Relaxed structures: Al0.0625Ga0.9375As/In0.1875Al0.8125P on GaAs(001)

Each layer is strained to the substrate's lattice, and an alloy is one quasirandom cell.

A superlattice of the two layers (Al22As24Ga22In4P24), relaxed in r2SCAN:
96
Lattice="7.9917 0 0 0 7.9917 0 0 0 33.2122" pbc="T T T"
Al 0 0 0.659
Ga 3.996 0 0.668
Ga 0 3.996 0.68
Ga 3.996 3.996 0.698
As 1.993 0 2.082
As 5.998 0 2.082
As 1.993 3.996 2.102
As 5.998 3.996 2.102
Ga 1.997 1.994 3.507
Ga 5.995 1.994 3.507
Ga 1.997 5.998 3.507
Ga 5.995 5.998 3.507
As 0 1.996 4.924
As 3.996 1.998 4.921
As 0 5.996 4.924
As 3.996 5.994 4.921
Ga 0 0 6.338
Ga 3.996 0 6.337
Ga 0 3.996 6.338
Ga 3.996 3.996 6.337
As 1.997 0 7.751
As 5.995 0 7.751
As 1.999 3.996 7.753
As 5.993 3.996 7.753
Ga 1.997 1.997 9.167
Ga 5.995 1.997 9.167
Ga 1.997 5.995 9.167
Ga 5.995 5.995 9.167
As 0 1.993 10.587
As 3.996 1.99 10.578
As 0 5.998 10.587
As 3.996 6.002 10.578
Al 0 0 12.01
Ga 3.996 0 12.012
Ga 0 3.996 11.997
Ga 3.996 3.996 11.975
As 1.995 0 13.43
As 5.997 0 13.43
As 2.014 3.996 13.395
As 5.978 3.996 13.395
Ga 2.015 2.014 14.831
Ga 5.977 2.014 14.831
Ga 2.015 5.978 14.831
Ga 5.977 5.978 14.831
As 0 2.098 16.212
As 0 5.894 16.212
As 3.996 1.998 16.276
As 3.996 5.993 16.276
In 0 0 17.733
Al 3.996 0 17.699
Al 0 3.996 17.734
Al 3.996 3.996 17.694
P 2.023 3.996 19.048
P 5.969 3.996 19.048
P 2.119 0 19.132
P 5.872 0 19.132
Al 2.052 2.012 20.403
Al 5.94 2.012 20.403
Al 2.052 5.98 20.403
Al 5.94 5.98 20.403
P 0 1.998 21.599
P 0 5.994 21.599
P 3.996 2.009 21.811
P 3.996 5.982 21.811
In 0 0 23.14
In 0 3.996 23.14
Al 3.996 3.996 23.145
Al 3.996 0 23.152
P 2.096 0 24.585
P 5.895 0 24.585
P 2.108 3.996 24.563
P 5.883 3.996 24.563
Al 2.048 2.012 25.881
Al 5.944 2.012 25.881
Al 2.048 5.98 25.881
Al 5.944 5.98 25.881
P 0 2.093 27.11
P 0 5.898 27.11
P 3.996 1.997 27.269
P 3.996 5.995 27.269
In 0 0 28.55
Al 0 3.996 28.534
Al 3.996 0 28.594
Al 3.996 3.996 28.586
P 1.988 3.996 29.893
P 6.004 3.996 29.893
P 2.087 0 29.991
P 5.905 0 29.991
Al 2.006 2.02 31.252
Al 5.986 2.02 31.252
Al 2.006 5.972 31.252
Al 5.986 5.972 31.252
P 0 2.002 32.554
P 3.996 2.019 32.575
P 0 5.99 32.554
P 3.996 5.973 32.575
